Relaxed surfaces of AgCd2AlSe4 (I-42m)

Miller indices refer to the conventional cell with roughly a = 6.1 Å, c = 11.8 Å. A slab's termination, or an adsorbate's site, needn't be the most stable one. Unless it was free, the lattice is the bulk crystal's, which may come from another functional.

A (101) slab (8 Ag, 8 Al, 16 Cd and 32 Se atoms), relaxed in r2SCAN+rVV10 with the first 22 atoms held:
64
Lattice="6.0522 0 0 0 12.9821 0 0 0 35.817" pbc="T T F"
Se 1.401 4.094 14.615
Se 4.427 10.585 14.615
Al 0 2.259 15.231
Al 3.026 8.75 15.231
Se 1.401 0.424 15.847
Se 4.427 6.915 15.847
Cd 3.026 4.799 16.57
Cd 0 11.29 16.57
Se 4.652 2.788 17.093
Se 1.626 9.279 17.093
Ag 3.026 0.848 17.909
Ag 0 7.339 17.909
Se 1.626 5.399 18.724
Se 4.652 11.89 18.724
Cd 0 3.388 19.247
Cd 3.026 9.879 19.247
Se 1.401 1.273 19.97
Se 4.427 7.764 19.97
Al 3.026 5.928 20.586
Al 0 12.419 20.586
Se 4.427 4.093 21.202
Se 1.401 10.584 21.202
Se 4.885 4.657 7.804
Se 1.895 10.887 7.847
Ag 0.061 12.45 8.34
Cd 3.264 3.256 9.033
Se 1.548 6.85 9.101
Cd 0.395 9.15 9.096
Se 4.166 0.636 9.302
Al 6.028 5.17 9.761
Al 2.986 11.596 9.839
Se 4.381 9.748 10.535
Se 1.275 3.274 10.602
Cd 6.006 1.05 11.193
Cd 2.998 7.53 11.162
Se 4.691 5.625 11.726
Se 1.595 12.052 11.746
Ag 3.047 3.697 12.541
Ag 6.04 10.088 12.574
Se 4.646 1.729 13.364
Se 1.652 8.197 13.351
Cd 0.003 6.211 13.897
Cd 3.02 12.702 13.888
Cd 3.029 1.976 21.921
Cd 6.046 8.468 21.929
Se 1.619 6.458 22.453
Se 4.678 12.973 22.466
Ag 3.014 11.081 23.243
Ag 0.021 4.49 23.276
Se 1.665 2.562 24.091
Se 4.621 9.117 24.071
Cd 2.98 7.137 24.624
Cd 6.024 0.657 24.655
Se 4.301 4.913 25.215
Se 1.355 11.421 25.282
Al 6.012 9.574 25.978
Al 3.002 3.018 26.056
Se 1.14 7.551 26.515
Se 4.574 1.337 26.716
Cd 3.421 12.019 26.721
Cd 0.238 4.931 26.785
Ag 3.087 8.719 27.477
Se 1.859 3.53 28.013
Se 4.921 10.282 27.97

A (110) slab (5 Ag, 5 Al, 10 Cd and 20 Se atoms), relaxed in r2SCAN+rVV10 with the first 16 atoms held:
40
Lattice="7.1618 0 0 -2.0473 6.8629 0 0 0 33.8171" pbc="T T F"
Ag 0 0 13.778
Se 2.445 1.045 13.778
Al 2.557 3.431 13.778
Se 4.812 4.221 13.778
Se 1.486 4.23 15.759
Cd 3.581 0 15.918
Cd -1.024 3.431 15.918
Se 6.09 0.799 16.077
Al 0 0 18.058
Se 2.255 0.79 18.058
Ag 2.557 3.431 18.058
Se 5.003 4.476 18.058
Se 6.09 0.799 20.039
Cd 3.581 0 20.198
Cd -1.024 3.431 20.198
Se 1.486 4.23 20.357
Se 1.579 4.16 6.823
Se 6.203 0.714 7.467
Cd -0.532 3.276 7.908
Cd 1.824 6.437 7.908
Ag 2.339 3.594 9.255
Se 2.286 0.856 9.529
Se 4.948 4.427 9.529
Al -1.993 6.822 9.475
Se 6.125 0.772 11.468
Cd 3.603 0.001 11.663
Cd -1.018 3.41 11.663
Se 1.507 4.214 11.757
Al 2.556 3.433 22.33
Ag -1.988 6.819 22.286
Se 2.482 1.038 22.369
Se 4.829 4.188 22.369
Se 1.448 4.258 24.274
Cd 3.557 0.028 24.595
Se 6.099 0.792 24.586
Cd 6.104 3.446 24.595
Ag 2.977 3.119 26.061
Al -1.678 6.587 26.1
Se 2.344 0.698 26.828
Se 5.116 4.417 26.828

A (102) slab (8 Ag, 8 Al, 16 Cd and 32 Se atoms), relaxed in r2SCAN+rVV10 with the first 18 atoms held:
64
Lattice="6.0522 0 0 0 16.686 0 0 0 29.279" pbc="T T F"
Se 4.652 16.344 11.665
Se 1.626 10.004 13.449
Se 1.401 1.498 13.604
Cd 0 3.734 13.598
Ag 0 7.905 13.598
Cd 0 12.077 13.598
Se 1.401 14.312 13.593
Al 0 16.248 13.598
Se 1.626 5.806 13.747
Se 4.652 16.152 15.532
Cd 3.026 1.539 15.681
Se 4.427 3.774 15.675
Al 3.026 5.71 15.681
Se 4.427 7.646 15.686
Cd 3.026 9.882 15.681
Ag 3.026 14.053 15.681
Se 4.652 11.954 15.83
Se 1.626 5.614 17.614
Se 4.763 8.288 6.944
Se 4.472 12.562 6.948
Se 4.884 3.955 7.346
Se 4.493 16.384 7.32
Cd 3.487 10.284 7.841
Ag 3.598 6.205 7.881
Al 3.456 14.38 7.912
Cd 3.441 2.001 8.093
Cd 5.966 8.088 9.215
Ag 5.798 12.198 9.186
Se 1.6 14.263 9.324
Al 0.022 4.014 9.369
Se 1.456 5.923 9.393
Cd 0.059 16.423 9.433
Se 1.361 2 9.587
Se 1.563 10.226 9.594
Se 4.692 3.94 11.349
Cd 3.023 6.006 11.508
Se 4.47 8.21 11.473
Al 3.002 10.097 11.502
Se 4.447 12.029 11.49
Ag 3.121 1.833 11.588
Cd 3.043 14.251 11.576
Ag 0.095 3.439 17.691
Cd 0.017 7.707 17.703
Se 1.421 9.929 17.789
Al 6.028 11.861 17.777
Se 1.444 13.749 17.806
Cd 6.049 15.953 17.771
Se 1.666 1.333 17.93
Se 4.387 3.272 19.692
Se 4.589 11.732 19.685
Cd 3.085 5.535 19.846
Al 3.048 1.258 19.91
Se 4.482 16.035 19.886
Se 4.626 7.695 19.955
Ag 2.772 9.76 20.093
Cd 2.94 13.871 20.064
Cd 0.415 3.272 21.186
Al 0.43 7.578 21.367
Cd 0.461 11.675 21.438
Ag 0.572 15.753 21.398
Se 1.858 1.317 21.933
Se 1.467 5.574 21.959
Se 1.446 9.396 22.331
Se 1.737 13.671 22.335
